Relaxed crystal structures

Na2BeI4 (I-42m), relaxed in r2SCAN+rVV10:
{"group": "I-42m", "cell": {"a": 7.383, "c": 10.796}, "sites": [["Na", "4d", 0, 0.5, 0.25], ["Be", "2a", 0, 0, 0], ["I", "8i", 0.1991, 0.1991, 0.116]]}

La2BeO4 (P-6m2), relaxed in r2SCAN+rVV10:
{"group": "P-6m2", "cell": {"a": 5.296, "c": 4.316}, "sites": [["La", "1a", 0, 0, 0], ["La", "1d", "1/3", "2/3", 0.5], ["Be", "1f", "2/3", "1/3", 0.5], ["O", "1c", "1/3", "2/3", 0], ["O", "3k", 0.8329, 0.1671, 0.5]]}

BaLaBeO3F (P-6m2), relaxed in r2SCAN+rVV10:
{"group": "P-6m2", "cell": {"a": 5.307, "c": 4.61}, "sites": [["Ba", "1a", 0, 0, 0], ["La", "1d", "1/3", "2/3", 0.5], ["Be", "1f", "2/3", "1/3", 0.5], ["F", "1c", "1/3", "2/3", 0], ["O", "3k", 0.8305, 0.1695, 0.5]]}

BaLaBeO3F (C2/m), relaxed in r2SCAN+rVV10:
{"group": "C2/m", "cell": {"a": 12.109, "b": 5.449, "c": 7.129, "beta": 123.59}, "sites": [["La", "4i", 0.5438, 0, 0.2553], ["Ba", "4i", 0.8399, 0, 0.2247], ["Be", "4i", 0.189, 0, 0.2072], ["O", "4i", 0.3551, 0, 0.3538], ["F", "4i", 0.1376, 0, 0.3874], ["O", "8j", 0.1316, 0.251, 0.0683]]}

Cs2BeI4 (P21/m), relaxed in r2SCAN+rVV10:
{"group": "P2_1/m", "cell": {"a": 7.552, "b": 7.946, "c": 10.66, "beta": 109.78}, "sites": [["Cs", "2e", 0.1989, 0.75, 0.5305], ["Cs", "2e", 0.3473, 0.75, 0.1065], ["Be", "2e", 0.1628, 0.25, 0.269], ["I", "2e", 0.3254, 0.25, 0.5142], ["I", "2e", 0.3903, 0.25, 0.1537], ["I", "4f", -0.0337, 0.0032, 0.2086]]}

Ba2BeS2F2 (Ibam), relaxed in r2SCAN+rVV10:
{"group": "Ibam", "cell": {"a": 16.239, "b": 6.132, "c": 5.791}, "sites": [["Ba", "8j", 0.1542, 0.7372, 0], ["Be", "4a", 0, 0, 0.25], ["S", "8j", 0.0629, 0.2002, 0], ["F", "8f", 0.2485, 0, 0.25]]}

Cs2BeI4 (Pnma), relaxed in r2SCAN+rVV10:
{"group": "Pnma", "cell": {"a": 10.742, "b": 8.008, "c": 13.898}, "sites": [["Cs", "4c", 0.6485, 0.25, 0.3911], ["Cs", "4c", 0.4684, 0.25, 0.834], ["Be", "4c", 0.2468, 0.25, 0.4217], ["I", "4c", 0.022, 0.25, 0.3941], ["I", "4c", 0.3024, 0.25, 0.5902], ["I", "8d", 0.3346, 0.0029, 0.3499]]}

Cs2BeI4 (C2/m), relaxed in r2SCAN+rVV10:
{"group": "C2/m", "cell": {"a": 16.975, "b": 7.906, "c": 9.493, "beta": 106.57}, "sites": [["Cs", "4i", 0.5159, 0, 0.2645], ["Cs", "4i", 0.8139, 0, 0.2737], ["Be", "4i", 0.1529, 0, 0.1975], ["I", "4i", 0.2947, 0, 0.3728], ["I", "4i", 0.0532, 0, 0.3365], ["I", "8j", 0.1345, 0.2475, 0.0457]]}
